Relaxed point defects in WMoO4 (Cmmm)

Each is one defect in a periodic cell, named by the atoms that it adds and removes. Nearby atoms may have rearranged, and its site needn't be the most stable one. Unless it was free, the lattice is the bulk crystal's, which may come from another functional.

One O vacancy (Mo16O63W16, net moment 66 μB), relaxed in r2SCAN+U:
95
Lattice="-6.5598 -6.6866 6.4448 6.5598 -6.6866 6.4448 6.5598 6.6866 6.4448" pbc="T T T"
O 0 -1.213 1.679
O -1.367 -3.342 3.224
O 1.366 -3.342 3.224
O 1.886 0.076 3.169
W 0.001 -0.072 3.324
O -3.281 -4.557 4.826
O 3.281 -4.557 4.826
Mo 0 -3.37 4.831
O 3.27 -2.09 4.823
Mo 3.274 0.026 4.825
O 3.28 2.129 4.83
O 0 -1.249 4.856
W 0 -6.69 6.448
O -1.364 -3.34 6.444
O 1.365 -3.339 6.443
W 3.275 -3.327 6.432
O 5.193 -3.345 6.449
O 1.906 0.006 6.427
O 4.644 0 6.423
O 5.192 3.361 6.446
W 6.559 -6.656 6.487
O -4.596 -6.634 6.46
O 4.595 -6.634 6.459
Mo -3.27 -6.658 8.04
Mo 3.27 -6.658 8.039
O -3.266 -4.554 8.046
O 3.267 -4.554 8.046
Mo 6.56 -3.347 8.049
O 3.28 -2.096 8.049
O 6.56 -1.256 8.048
Mo 3.279 0.012 8.049
O 6.56 1.229 8.043
O 3.279 2.126 8.048
O 0 -7.912 8.06
O 0 -5.448 8.052
Mo 0 -3.339 8.057
O 0 -1.231 8.087
Mo 6.56 3.347 8.058
O 4.675 -6.61 9.612
O 1.916 0.016 9.647
O 4.653 0.005 9.641
O 8.466 0.005 9.64
W -3.278 -10.014 9.656
O -1.368 -10.014 9.668
O 1.368 -10.013 9.667
W 3.277 -10.014 9.656
O -1.908 -6.67 9.682
W 0 -6.676 9.669
O 1.907 -6.671 9.682
O 5.196 -3.361 9.656
O 7.924 -3.36 9.656
O -1.366 -3.334 9.669
O 1.367 -3.334 9.67
W 3.276 -3.327 9.659
W 6.559 -0.01 9.673
Mo 0 -10.022 11.275
O 3.29 -8.777 11.268
O 0 -7.915 11.277
Mo 3.287 -6.661 11.269
O 6.56 -5.466 11.327
O 0 -5.443 11.288
O 3.28 -4.558 11.274
Mo 6.56 -3.354 11.277
Mo 0 -3.334 11.284
O 3.282 -2.097 11.27
O 9.838 -2.097 11.27
O 0 -1.224 11.288
O 6.559 -1.241 11.272
Mo 3.268 0.015 11.277
Mo 9.851 0.015 11.276
O 6.56 1.225 11.27
O 1.367 -10.031 12.893
W 3.285 -10.014 12.877
W 0 -6.686 12.885
O 1.917 -6.687 12.867
O 4.654 -6.68 12.871
O 1.368 -3.326 12.892
W 3.28 -3.324 12.884
O 5.193 -3.332 12.89
O 7.927 -3.332 12.89
W 9.84 -3.324 12.884
O 4.656 0.005 12.875
O 8.462 0.005 12.875
W 6.56 -6.662 12.974
O 3.281 -8.783 14.494
Mo 3.281 -6.674 14.493
O 6.56 -5.438 14.522
O 3.281 -4.561 14.493
Mo 6.56 -3.329 14.501
O 3.278 -2.092 14.497
O 9.842 -2.092 14.497
W 3.285 -10.013 16.104
O 4.644 -6.671 16.092
W 6.56 -6.683 16.176
O 6.559 -5.436 17.724
